Relaxed crystal structures

Nb2CuSi2 (C2/m), relaxed in r2SCAN:
{"group": "C2/m", "cell": {"a": 9.698, "b": 3.674, "c": 9.171, "beta": 117.47}, "sites": [["Nb", "4i", -0.0144, 0, 0.3212], ["Nb", "4i", 0.1909, 0, 0.1005], ["Cu", "4i", 0.2895, 0, 0.6528], ["Si", "4i", 0.3606, 0, 0.4346], ["Si", "4i", 0.4736, 0, 0.1126]]}
